Relaxed point defects in La2WO6 (Pmn21)

Each is one defect in a periodic cell, named by the atoms that it adds and removes. Nearby atoms may have rearranged, and its site needn't be the most stable one. Unless it was free, the lattice is the bulk crystal's, which may come from another functional.

V in place of one La atom (La23O72VW12, charge +2), loosely relaxed in HSE06:
108
Lattice="0 8.8902 -5.5289 0 8.8902 5.5289 16.5782 0 0" pbc="T T T"
O 8.285 8.84 -5.308
O 3.789 7.213 -4.292
O 12.792 7.213 -4.292
O 6.874 6.999 -4.167
O 9.698 7 -4.166
O 4.246 10.171 -4.102
O 12.332 10.168 -4.102
O 1.394 11.012 -3.779
O 15.186 11.011 -3.777
La 0.001 6.515 -3.356
W 5.512 11.308 -2.884
W 11.064 11.306 -2.884
La 8.284 8.553 -2.8
La 2.673 9.05 -2.819
La 13.911 9.049 -2.815
O 0.005 8.915 -2.731
La 5.229 5.877 -2.621
La 11.347 5.876 -2.619
W 0.002 11.092 -2.576
O 0.008 4.094 -2.361
O 0.003 12.818 -2.18
O 6.394 3.739 -1.996
O 10.183 3.738 -1.995
O 6.467 12.606 -2
O 10.108 12.605 -2.001
O 6.686 10.023 -1.88
O 9.888 10.02 -1.88
O 4.254 10.709 -1.551
O 12.323 10.706 -1.552
O 1.559 7.025 -1.465
O 15.024 7.025 -1.465
O 6.954 7.019 -1.301
O 9.619 7.021 -1.302
O 4.011 7.664 -1.328
O 12.567 7.664 -1.326
O 1.37 10.56 -1.185
O 15.215 10.56 -1.182
O 3.73 5.121 -0.858
O 12.852 5.122 -0.858
O 3.92 13.886 -0.691
O 12.66 13.882 -0.692
La 8.288 2.615 -0.515
La 8.287 11.466 -0.499
La 0.004 8.785 -0.304
W 2.891 15.283 -0.229
W 13.687 15.279 -0.23
W 2.775 6.529 -0.084
W 13.808 6.53 -0.084
W 8.286 6.714 0.045
La 5.624 8.848 -0.032
La 10.951 8.848 -0.027
O 8.285 13.83 0.125
W 8.287 15.592 0.07
La 2.987 3.042 0.186
La 13.594 3.042 0.187
O 8.286 4.953 0.15
O 8.285 8.843 0.158
La 2.945 11.79 0.204
La 13.635 11.786 0.207
O 1.354 17.108 0.327
O 15.237 17.106 0.331
O 1.814 5.172 0.735
O 14.769 5.173 0.735
O 1.751 14.301 0.804
O 14.828 14.299 0.804
O 1.572 7.718 1.047
O 15.013 7.719 1.047
O 6.641 2.071 1.207
O 9.935 2.066 1.207
O 4.019 7.085 1.216
O 12.563 7.084 1.217
O 6.588 10.926 1.215
O 9.986 10.926 1.215
O 6.905 7.032 1.369
O 9.668 7.032 1.368
O 4.174 10.104 1.438
O 12.404 10.103 1.44
O 1.329 10.796 1.844
O 4.495 3.829 1.933
O 12.08 3.827 1.933
O 15.252 10.798 1.851
O 4.417 12.678 1.956
O 12.16 12.676 1.957
La 0.003 6.07 2.273
La 8.288 8.596 2.721
W 5.473 11.307 2.661
W 11.104 11.304 2.661
La 2.706 8.865 2.831
La 13.875 8.864 2.83
La 5.387 5.847 2.876
La 11.187 5.847 2.876
W 0.005 11.243 3.048
O 0.002 8.391 3.511
O 6.702 10.055 3.676
O 9.872 10.055 3.676
O 1.874 6.564 3.793
O 14.708 6.565 3.796
O 4.248 10.671 3.984
O 12.33 10.67 3.985
O 9.585 7.049 4.225
O 6.986 7.05 4.226
O 4.161 7.591 4.203
O 12.419 7.589 4.203
O 1.222 10.524 4.41
O 15.37 10.524 4.417
V 0.003 8.988 5.07
La 5.676 8.878 5.514
La 10.898 8.875 5.509

V in place of one La atom (La23O72VW12, charge +1, atomic moments summing to 0.9 μB), loosely relaxed in HSE06:
108
Lattice="0 8.8902 -5.5289 0 8.8902 5.5289 16.5782 0 0" pbc="T T T"
O 8.285 8.821 -5.358
O 6.65 10.875 -4.29
O 9.923 10.874 -4.29
O 6.878 7.021 -4.157
O 9.692 7.022 -4.156
O 3.83 7.081 -4.236
O 12.749 7.082 -4.237
O 4.238 10.126 -4.085
O 12.338 10.125 -4.085
O 1.402 10.948 -3.902
O 15.182 10.948 -3.902
La 0.003 6.436 -3.188
W 5.5 11.287 -2.863
W 11.075 11.287 -2.863
La 8.284 8.598 -2.813
La 2.598 9.038 -2.802
La 13.984 9.04 -2.803
W 0.003 11.052 -2.721
La 5.283 5.86 -2.564
La 11.292 5.861 -2.563
O 0.003 9.004 -2.586
O 0.004 12.803 -2.345
O 6.41 3.72 -1.973
O 10.163 3.719 -1.973
O 6.432 12.611 -1.976
O 10.141 12.61 -1.976
O 6.715 10.044 -1.828
O 9.856 10.044 -1.828
O 1.61 6.996 -1.485
O 14.972 6.997 -1.485
O 4.271 10.699 -1.547
O 12.304 10.698 -1.547
O 6.962 7.055 -1.295
O 9.609 7.055 -1.296
O 4.016 7.692 -1.291
O 12.563 7.693 -1.291
O 1.415 10.674 -1.273
O 15.17 10.674 -1.272
O 3.65 13.942 -0.885
O 12.93 13.943 -0.885
O 3.811 5.155 -0.81
O 12.77 5.155 -0.811
La 8.286 2.577 -0.504
La 8.285 11.493 -0.499
W 2.803 6.566 -0.094
W 13.778 6.567 -0.094
W 2.751 15.334 -0.074
W 13.83 15.334 -0.075
La 5.639 8.863 -0.007
La 10.934 8.862 -0.008
La 0.004 9.181 -0.029
La 3.013 3.052 0.149
O 8.285 4.94 0.106
W 8.286 6.707 0.071
W 8.286 15.604 0.079
La 13.568 3.05 0.15
O 8.285 8.827 0.233
La 2.878 11.856 0.195
La 13.703 11.854 0.195
O 8.285 13.839 0.164
O 1.362 16.696 0.624
O 15.221 16.695 0.624
O 1.843 5.156 0.694
O 14.739 5.157 0.694
O 1.823 14.094 0.891
O 14.758 14.095 0.891
O 1.553 7.689 1.033
O 15.031 7.689 1.033
O 6.608 10.933 1.22
O 9.964 10.932 1.22
O 4.007 7.129 1.253
O 12.573 7.129 1.253
O 6.893 6.98 1.378
O 9.678 6.981 1.378
O 4.191 10.131 1.454
O 12.385 10.13 1.454
O 1.266 10.634 1.595
O 15.319 10.634 1.594
O 4.53 3.811 1.912
O 12.045 3.81 1.912
O 4.462 12.699 1.947
O 12.113 12.698 1.946
La 0.003 5.965 2.016
W 5.481 11.307 2.649
W 11.094 11.306 2.649
La 8.285 8.551 2.738
La 2.65 8.989 2.797
La 13.932 8.99 2.796
La 5.285 5.839 2.925
La 11.29 5.839 2.925
O 0.003 12.973 2.893
W 0.002 11.23 3.02
O 0.003 8.908 3.497
O 6.709 10.03 3.668
O 9.862 10.03 3.668
O 1.41 6.709 4
O 15.173 6.709 4
O 4.288 10.65 3.995
O 12.287 10.65 3.995
O 1.43 10.959 4.137
O 15.153 10.959 4.137
O 6.952 7.02 4.239
O 9.618 7.021 4.239
O 3.936 7.603 4.263
O 12.643 7.604 4.263
V 0.002 7.781 4.759
La 5.633 8.873 5.488
La 10.941 8.872 5.487

V in place of one La atom (La23O72VW12, atomic moments summing to 1.8 μB), loosely relaxed in HSE06:
108
Lattice="0 8.8902 -5.5289 0 8.8902 5.5289 16.5782 0 0" pbc="T T T"
O 8.285 8.818 -5.351
O 1.405 7.807 -4.802
O 15.179 7.806 -4.801
O 3.863 7.09 -4.255
O 12.717 7.09 -4.255
O 6.641 10.874 -4.291
O 9.932 10.873 -4.29
O 6.88 7.012 -4.157
O 9.691 7.012 -4.156
O 4.222 10.122 -4.075
O 12.354 10.12 -4.075
O 1.393 10.947 -3.885
O 15.191 10.947 -3.885
La 0.003 6.343 -3.225
W 5.485 11.282 -2.863
W 11.09 11.281 -2.863
La 8.285 8.588 -2.813
La 2.55 9.004 -2.807
La 14.032 9.005 -2.807
W 0.002 11.106 -2.692
La 5.27 5.861 -2.57
La 11.305 5.862 -2.569
O 0.003 9.034 -2.515
O 0.003 12.872 -2.401
O 6.418 3.716 -1.977
O 10.155 3.716 -1.977
O 6.421 12.605 -1.977
O 10.152 12.604 -1.977
O 6.712 10.035 -1.832
O 9.859 10.035 -1.832
O 1.64 6.904 -1.554
O 14.942 6.904 -1.554
O 4.273 10.696 -1.536
O 12.302 10.696 -1.536
O 6.961 7.044 -1.294
O 9.61 7.045 -1.295
O 4.023 7.679 -1.31
O 12.557 7.679 -1.309
O 1.406 10.751 -1.257
O 15.177 10.75 -1.256
O 3.652 13.96 -0.89
O 12.929 13.961 -0.891
O 3.798 5.114 -0.827
O 12.783 5.114 -0.827
La 8.285 2.573 -0.501
La 8.285 11.478 -0.498
W 2.792 6.534 -0.12
W 13.789 6.535 -0.12
W 2.747 15.366 -0.087
W 13.834 15.366 -0.087
La 5.622 8.855 -0.011
La 10.953 8.854 -0.01
La 0.003 9.29 0.032
O 8.285 4.937 0.117
W 8.286 6.705 0.072
W 8.286 15.599 0.074
La 2.983 3.038 0.162
La 13.597 3.037 0.162
O 8.285 8.821 0.221
La 2.899 11.884 0.2
La 13.682 11.883 0.201
O 8.285 13.833 0.152
O 1.83 5.173 0.725
O 14.752 5.174 0.725
O 1.581 7.73 0.934
O 15.003 7.73 0.934
O 1.82 14.092 0.857
O 14.762 14.093 0.857
O 4.012 7.093 1.23
O 12.568 7.093 1.23
O 6.621 10.92 1.226
O 9.951 10.919 1.226
O 6.894 6.984 1.38
O 9.677 6.984 1.38
O 4.207 10.13 1.462
O 12.369 10.13 1.462
O 1.295 10.702 1.607
O 15.289 10.701 1.606
O 4.515 3.804 1.912
O 12.06 3.803 1.911
O 4.476 12.701 1.941
O 12.099 12.7 1.94
La 0.003 6.136 2.09
La 8.285 8.557 2.732
W 5.481 11.298 2.653
W 11.093 11.297 2.652
La 2.62 8.963 2.789
La 13.961 8.964 2.788
La 5.271 5.844 2.925
La 11.304 5.845 2.926
O 0.003 12.87 3.028
O 0.003 8.848 3.15
W 0.002 11.108 3.066
O 6.709 10.026 3.675
O 9.863 10.027 3.676
O 1.477 6.843 4.011
O 15.107 6.843 4.011
O 4.288 10.668 4.003
O 12.287 10.668 4.003
O 6.955 7.021 4.237
O 9.615 7.021 4.237
O 1.418 10.779 4.21
O 15.165 10.779 4.21
O 3.977 7.614 4.251
O 12.602 7.615 4.251
V 0.002 7.983 4.843
La 5.623 8.868 5.498
La 10.95 8.866 5.497

V in place of one La atom (La23O72VW12, charge -1, atomic moments summing to 2.7 μB), loosely relaxed in HSE06:
108
Lattice="0 8.8902 -5.5289 0 8.8902 5.5289 16.5782 0 0" pbc="T T T"
O 8.289 8.819 -5.295
O 1.54 7.881 -4.831
O 15.04 7.881 -4.831
V 0.001 9.297 -4.761
O 3.941 7.126 -4.257
O 12.64 7.125 -4.258
O 6.902 6.985 -4.124
O 9.678 6.986 -4.125
O 4.228 10.125 -4.051
O 12.352 10.125 -4.051
O 1.32 10.813 -3.985
O 15.26 10.813 -3.985
La 0.001 6.283 -3.324
La 2.641 8.906 -2.798
La 13.938 8.905 -2.799
W 5.49 11.286 -2.839
W 11.089 11.286 -2.839
La 8.29 8.517 -2.744
O 0.001 8.911 -2.732
La 5.265 5.855 -2.594
La 11.315 5.855 -2.594
W 0.001 11.153 -2.618
O 0.001 12.906 -2.548
O 6.46 3.699 -1.984
O 10.119 3.699 -1.984
O 6.435 12.595 -1.961
O 10.145 12.595 -1.961
O 6.706 10.003 -1.846
O 9.873 10.003 -1.846
O 1.713 6.775 -1.644
O 14.866 6.776 -1.644
O 4.281 10.679 -1.499
O 12.298 10.68 -1.499
O 6.969 6.996 -1.259
O 9.61 6.996 -1.259
O 4.074 7.653 -1.323
O 12.505 7.653 -1.323
O 1.365 10.759 -1.34
O 15.214 10.759 -1.341
O 3.829 5.063 -0.809
O 12.751 5.063 -0.809
O 3.812 14.007 -0.754
O 12.769 14.007 -0.755
La 8.289 2.562 -0.476
La 8.289 11.438 -0.482
W 2.791 6.483 -0.135
W 13.789 6.483 -0.135
W 2.727 15.441 -0.123
W 13.854 15.44 -0.123
La 5.623 8.822 0.017
La 10.956 8.823 0.016
La 5.634 17.731 0.021
La 10.946 17.731 0.02
W 8.289 6.672 0.11
W 8.29 15.576 0.093
La 2.989 3.019 0.186
La 13.591 3.02 0.186
O 8.289 4.907 0.177
O 8.288 8.81 0.208
La 0.001 9.395 0.182
La 3.004 11.953 0.22
La 13.575 11.952 0.22
O 8.289 13.81 0.159
O 1.819 5.192 0.747
O 14.761 5.192 0.747
O 1.638 7.802 0.797
O 14.942 7.802 0.797
O 1.787 14.126 0.778
O 14.793 14.125 0.777
O 6.621 2.049 1.237
O 9.958 2.048 1.237
O 4.029 7.044 1.214
O 12.551 7.044 1.214
O 6.64 10.909 1.235
O 9.939 10.908 1.235
O 6.91 6.985 1.412
O 9.669 6.985 1.412
O 4.243 10.109 1.505
O 12.336 10.109 1.505
O 1.355 10.872 1.571
O 15.225 10.872 1.571
O 4.457 3.792 1.986
O 12.121 3.793 1.985
O 4.488 12.68 1.97
O 12.09 12.681 1.969
La 0.001 6.352 2.202
O 0.001 8.954 2.684
W 5.505 11.271 2.684
W 11.073 11.271 2.684
La 8.289 8.535 2.756
La 2.587 8.96 2.821
La 13.992 8.96 2.82
La 5.231 5.859 2.971
La 11.348 5.859 2.971
W 0 11.058 3.037
O 0.001 12.833 3.061
O 6.713 10.004 3.692
O 9.866 10.004 3.692
O 1.729 6.748 3.842
O 14.851 6.748 3.842
O 4.298 10.698 4.041
O 12.281 10.698 4.041
O 4.057 7.683 4.243
O 12.523 7.683 4.243
O 1.381 10.676 4.232
O 15.197 10.677 4.231
O 6.97 7.017 4.266
O 9.61 7.017 4.266

V in place of one La atom (La23O72VW12, charge -2, atomic moments summing to 1.7 μB), relaxed in HSE06:
108
Lattice="0 8.8902 -5.5289 0 8.8902 5.5289 16.5782 0 0" pbc="T T T"
O 8.284 8.804 -5.311
O 1.545 7.891 -4.837
O 15.041 7.89 -4.835
V 0.004 9.336 -4.757
O 3.948 7.107 -4.274
O 12.634 7.107 -4.274
O 6.896 6.978 -4.127
O 9.677 6.978 -4.128
O 4.252 10.117 -4.038
O 12.326 10.116 -4.038
O 1.37 10.795 -3.994
O 15.217 10.795 -3.994
La 0.004 6.319 -3.325
La 8.286 8.514 -2.754
La 2.613 8.963 -2.769
La 13.97 8.963 -2.77
W 5.503 11.285 -2.846
W 11.073 11.285 -2.847
O 0.006 8.912 -2.731
La 5.238 5.856 -2.589
La 11.34 5.856 -2.588
W 0.004 11.166 -2.596
O 0.007 12.92 -2.461
O 0.006 3.968 -2.444
O 6.442 3.697 -1.987
O 10.132 3.697 -1.988
O 6.449 12.601 -1.975
O 10.126 12.6 -1.976
O 6.725 10.005 -1.848
O 9.848 10.004 -1.847
O 1.71 6.782 -1.646
O 14.875 6.784 -1.645
O 4.324 10.68 -1.487
O 12.252 10.681 -1.487
O 6.962 6.999 -1.263
O 9.609 6.999 -1.263
O 4.07 7.653 -1.317
O 12.51 7.653 -1.317
O 1.467 10.686 -1.297
O 15.119 10.687 -1.298
O 3.812 5.063 -0.812
O 12.773 5.063 -0.813
O 3.787 14.003 -0.772
O 12.798 14.003 -0.774
La 8.286 2.556 -0.498
La 8.286 11.435 -0.485
W 2.781 6.489 -0.135
W 13.802 6.49 -0.135
W 2.716 15.445 -0.119
W 13.868 15.445 -0.119
La 5.612 8.827 0.015
La 10.962 8.827 0.015
La 5.622 17.728 0.014
La 10.954 17.729 0.013
W 8.286 6.672 0.106
W 8.286 15.569 0.092
La 2.954 3.009 0.206
La 13.627 3.008 0.207
O 8.284 4.905 0.158
O 8.284 8.805 0.221
La 0.005 9.427 0.162
La 2.967 11.939 0.176
La 13.615 11.938 0.178
O 8.285 13.803 0.165
O 1.809 5.194 0.75
O 14.775 5.195 0.75
O 1.638 7.802 0.797
O 14.947 7.803 0.798
O 1.773 14.133 0.777
O 14.812 14.133 0.777
O 6.638 2.044 1.231
O 9.937 2.041 1.231
O 4.029 7.038 1.212
O 12.553 7.038 1.212
O 6.624 10.913 1.23
O 9.95 10.91 1.23
O 6.905 6.975 1.409
O 9.667 6.975 1.409
O 4.228 10.1 1.505
O 12.35 10.1 1.506
O 1.351 10.896 1.586
O 15.235 10.896 1.585
O 4.457 3.786 1.987
O 12.118 3.786 1.986
O 4.467 12.677 1.965
O 12.107 12.676 1.963
La 0.004 6.345 2.205
O 0.005 8.96 2.683
W 5.479 11.272 2.676
W 11.095 11.272 2.676
La 8.286 8.526 2.763
La 2.561 8.965 2.825
La 14.022 8.965 2.825
La 5.211 5.857 2.97
La 11.367 5.857 2.972
W 0.004 11.084 3.037
O 6.703 9.998 3.682
O 9.869 9.998 3.683
O 1.725 6.756 3.836
O 14.86 6.758 3.837
O 4.287 10.696 4.042
O 12.288 10.696 4.043
O 4.051 7.687 4.235
O 12.531 7.687 4.236
O 1.381 10.682 4.231
O 15.203 10.684 4.23
O 6.962 7.002 4.263
O 9.61 7.002 4.263

Zr in place of one La atom (La23O72W12Zr, charge +1), loosely relaxed in r2SCAN:
108
Lattice="0 8.8902 -5.5289 0 8.8902 5.5289 16.5782 0 0" pbc="T T T"
O 8.29 8.837 -5.31
Zr 0 9.446 -5.108
O 1.486 7.988 -4.91
O 15.094 7.988 -4.91
O 12.703 7.15 -4.262
O 3.877 7.15 -4.262
O 6.886 7.004 -4.142
O 9.695 7.005 -4.142
O 4.216 10.137 -4.056
O 12.364 10.137 -4.055
O 1.292 10.836 -3.986
O 15.287 10.837 -3.987
La 0.002 6.301 -3.279
O 0 8.941 -2.874
La 8.289 8.564 -2.783
La 2.655 8.911 -2.793
La 13.924 8.911 -2.793
W 5.49 11.292 -2.836
W 11.089 11.292 -2.836
La 5.284 5.862 -2.617
La 11.295 5.859 -2.618
W 0 11.149 -2.552
O -0.001 12.902 -2.459
O -0.001 3.889 -2.26
O 6.443 3.711 -1.967
O 10.136 3.711 -1.968
O 6.435 12.607 -1.952
O 10.144 12.608 -1.953
O 6.693 10.016 -1.84
O 9.886 10.016 -1.84
O 1.682 6.807 -1.639
O 14.897 6.805 -1.64
O 4.253 10.688 -1.499
O 12.326 10.689 -1.5
O 6.967 7.006 -1.28
O 9.614 7.007 -1.281
O 4.068 7.646 -1.334
O 12.511 7.646 -1.335
O 1.357 10.709 -1.308
O 15.22 10.709 -1.309
O 3.829 5.062 -0.827
O 12.749 5.061 -0.828
O 3.822 13.984 -0.75
O 12.758 13.984 -0.749
La 8.289 2.585 -0.474
La 8.289 11.464 -0.477
W 2.757 15.392 -0.156
W 13.823 15.392 -0.155
W 2.798 6.481 -0.145
W 13.781 6.48 -0.146
La 5.626 8.825 0.012
La 10.955 8.826 0.011
La 5.635 17.735 0.018
La 10.946 17.736 0.017
W 8.291 6.684 0.081
W 8.29 15.588 0.073
La 3.01 3.033 0.188
La 13.568 3.033 0.187
O 8.292 4.913 0.187
O 8.291 8.825 0.193
La 16.575 9.33 0.229
La 3.037 11.927 0.235
La 13.541 11.926 0.234
O 8.292 13.816 0.171
O 1.818 5.185 0.742
O 14.761 5.184 0.74
O 1.633 7.805 0.8
O 14.944 7.804 0.8
O 1.768 14.159 0.797
O 14.812 14.16 0.798
O 6.626 2.045 1.242
O 9.954 2.046 1.242
O 4.013 7.06 1.219
O 12.566 7.059 1.219
O 6.634 10.905 1.243
O 9.945 10.905 1.243
O 6.901 7.002 1.397
O 9.681 7.003 1.398
O 4.212 10.121 1.479
O 12.367 10.121 1.479
O 1.362 10.894 1.723
O 15.215 10.895 1.723
O 4.454 3.807 1.972
O 12.126 3.808 1.972
O 4.477 12.695 1.954
O 12.103 12.694 1.954
La -0.001 6.308 2.175
La 8.29 8.582 2.723
O 0 8.89 2.696
W 5.499 11.278 2.69
W 11.081 11.278 2.69
La 2.632 8.894 2.814
La 13.947 8.894 2.814
La 5.295 5.86 2.923
La 11.286 5.861 2.925
W -0.001 11.022 3.058
O 6.693 10.017 3.699
O 9.887 10.017 3.7
O 1.719 6.711 3.841
O 14.861 6.711 3.841
O 4.25 10.69 4.02
O 12.329 10.691 4.02
O 6.972 7.031 4.245
O 9.609 7.032 4.245
O 4.074 7.648 4.227
O 12.507 7.648 4.227
O 1.285 10.446 4.427
O 15.292 10.445 4.427

Zr in place of one La atom (La23O72W12Zr, atomic moments summing to 0.9 μB), loosely relaxed in r2SCAN:
108
Lattice="0 8.8902 -5.5289 0 8.8902 5.5289 16.5782 0 0" pbc="T T T"
O 8.29 8.827 -5.311
Zr 0.001 9.48 -5.113
O 1.487 7.982 -4.893
O 15.092 7.982 -4.893
O 3.885 7.149 -4.261
O 12.694 7.15 -4.262
O 6.884 6.997 -4.141
O 9.696 6.999 -4.141
O 4.217 10.133 -4.056
O 12.362 10.134 -4.055
O 1.295 10.837 -3.991
O 15.284 10.837 -3.992
La 0.001 6.306 -3.284
La 8.288 8.553 -2.781
La 2.635 8.929 -2.783
La 13.945 8.928 -2.783
O 0 8.95 -2.846
W 5.486 11.29 -2.84
W 11.092 11.291 -2.84
La 5.266 5.858 -2.614
La 11.313 5.858 -2.616
W 0 11.168 -2.535
O -0.001 12.923 -2.429
O 16.576 3.9 -2.28
O 6.449 3.711 -1.972
O 10.13 3.712 -1.973
O 6.435 12.608 -1.959
O 10.144 12.609 -1.959
O 6.704 10.014 -1.844
O 9.874 10.015 -1.844
O 1.689 6.798 -1.649
O 14.889 6.797 -1.649
O 4.273 10.681 -1.497
O 12.305 10.681 -1.497
O 6.966 6.995 -1.279
O 9.615 6.996 -1.28
O 4.068 7.648 -1.333
O 12.511 7.648 -1.333
O 1.4 10.715 -1.291
O 15.179 10.714 -1.292
O 3.823 5.058 -0.828
O 12.755 5.057 -0.829
O 3.81 13.991 -0.752
O 12.77 13.992 -0.752
La 8.289 2.576 -0.479
La 8.288 11.461 -0.483
W 2.793 6.484 -0.144
W 13.786 6.483 -0.145
W 2.747 15.405 -0.15
W 13.832 15.406 -0.15
La 5.621 8.824 0.01
La 10.958 8.825 0.011
La 5.627 17.734 0.019
La 10.954 17.737 0.017
W 8.29 6.676 0.084
W 8.29 15.585 0.073
La 2.982 3.021 0.182
La 13.597 3.021 0.182
O 8.291 4.905 0.191
O 8.29 8.814 0.189
La 0 9.375 0.232
La 3.002 11.919 0.228
La 13.58 11.92 0.226
O 8.291 13.812 0.171
O 1.812 5.188 0.742
O 14.767 5.187 0.742
O 1.638 7.806 0.789
O 14.941 7.806 0.789
O 1.764 14.164 0.797
O 14.816 14.165 0.797
O 6.628 2.04 1.237
O 9.95 2.041 1.237
O 4.019 7.053 1.217
O 12.561 7.052 1.217
O 6.649 10.903 1.242
O 9.93 10.903 1.241
O 6.901 6.996 1.401
O 9.68 6.996 1.4
O 4.233 10.112 1.483
O 12.347 10.113 1.482
O 1.402 10.888 1.696
O 15.176 10.888 1.695
O 12.099 12.69 1.949
O 4.45 3.804 1.968
O 12.129 3.804 1.969
O 4.481 12.69 1.951
La 0.001 6.322 2.181
La 8.292 8.581 2.724
O 0 8.894 2.685
W 5.5 11.277 2.684
W 11.079 11.277 2.683
La 2.617 8.919 2.814
La 13.962 8.918 2.813
La 5.269 5.86 2.93
La 11.309 5.86 2.931
W 0 11.028 3.053
O 6.698 10.011 3.699
O 9.882 10.013 3.7
O 1.717 6.727 3.841
O 14.863 6.726 3.841
O 4.261 10.694 4.023
O 12.318 10.696 4.022
O 6.97 7.024 4.244
O 9.611 7.024 4.245
O 4.071 7.656 4.229
O 12.508 7.657 4.228
O 1.303 10.415 4.442
O 15.275 10.413 4.442

Zr in place of one La atom (La23O72W12Zr, charge -1), loosely relaxed in r2SCAN:
108
Lattice="0 8.8902 -5.5289 0 8.8902 5.5289 16.5782 0 0" pbc="T T T"
O 8.29 8.816 -5.322
Zr 0 9.495 -5.111
O 1.48 7.983 -4.877
O 15.099 7.982 -4.877
O 3.886 7.152 -4.258
O 12.693 7.152 -4.259
O 6.87 7 -4.134
O 9.712 7.001 -4.135
O 4.217 10.132 -4.056
O 12.362 10.132 -4.056
O 1.289 10.852 -3.998
O 15.289 10.852 -3.999
La 0 6.311 -3.287
La 8.291 8.532 -2.778
La 2.635 8.938 -2.777
La 13.944 8.937 -2.778
O 0 8.971 -2.831
W 5.492 11.285 -2.842
W 11.087 11.285 -2.842
La 5.268 5.862 -2.621
La 11.313 5.861 -2.621
W 0 11.17 -2.531
O -0.001 12.928 -2.403
O 16.576 3.887 -2.274
O 6.451 3.709 -1.971
O 10.127 3.709 -1.973
O 6.438 12.606 -1.96
O 10.141 12.607 -1.961
O 6.711 10.008 -1.849
O 9.868 10.009 -1.848
O 1.684 6.81 -1.65
O 14.896 6.809 -1.65
O 4.278 10.679 -1.495
O 12.301 10.679 -1.495
O 6.959 6.988 -1.279
O 9.622 6.989 -1.28
O 4.065 7.653 -1.329
O 12.515 7.653 -1.329
O 1.416 10.724 -1.29
O 15.162 10.722 -1.291
O 3.816 5.059 -0.836
O 12.764 5.058 -0.836
O 3.795 13.993 -0.762
O 12.784 13.993 -0.763
La 8.289 2.569 -0.48
La 8.289 11.458 -0.485
W 2.789 6.488 -0.145
W 13.791 6.487 -0.145
W 2.738 15.415 -0.145
W 13.841 15.415 -0.146
La 5.631 8.82 0.01
La 10.949 8.821 0.01
La 5.633 17.727 0.021
La 10.948 17.727 0.018
W 8.29 6.671 0.086
W 8.29 15.577 0.079
La 2.99 3.023 0.183
La 13.59 3.022 0.182
O 8.292 4.898 0.2
O 8.29 8.803 0.188
La 0.001 9.386 0.219
La 3.006 11.926 0.219
La 13.572 11.927 0.218
O 8.291 13.804 0.194
O 1.811 5.187 0.742
O 14.769 5.186 0.742
O 1.63 7.809 0.789
O 14.949 7.809 0.79
O 1.759 14.164 0.805
O 14.819 14.164 0.805
O 6.632 2.033 1.23
O 9.947 2.032 1.23
O 4.013 7.054 1.219
O 12.567 7.054 1.219
O 6.648 10.906 1.23
O 9.931 10.906 1.23
O 6.889 6.994 1.405
O 9.691 6.995 1.405
O 4.236 10.107 1.483
O 12.343 10.108 1.483
O 1.402 10.897 1.694
O 15.175 10.896 1.693
O 4.483 12.69 1.947
O 12.096 12.69 1.947
O 4.457 3.803 1.961
O 12.123 3.803 1.96
La 0.001 6.325 2.184
La 8.29 8.545 2.738
O 0 8.909 2.676
W 5.503 11.275 2.68
W 11.075 11.275 2.679
La 2.621 8.918 2.808
La 13.957 8.918 2.809
La 5.273 5.857 2.936
La 11.306 5.856 2.934
W -0.001 11.014 3.052
O 6.699 10.003 3.69
O 9.88 10.005 3.69
O 1.706 6.746 3.84
O 14.874 6.746 3.839
O 4.26 10.694 4.023
O 12.319 10.696 4.023
O 6.961 7.014 4.245
O 9.62 7.014 4.245
O 4.067 7.662 4.229
O 12.512 7.661 4.228
O 1.309 10.405 4.441
O 15.269 10.404 4.441
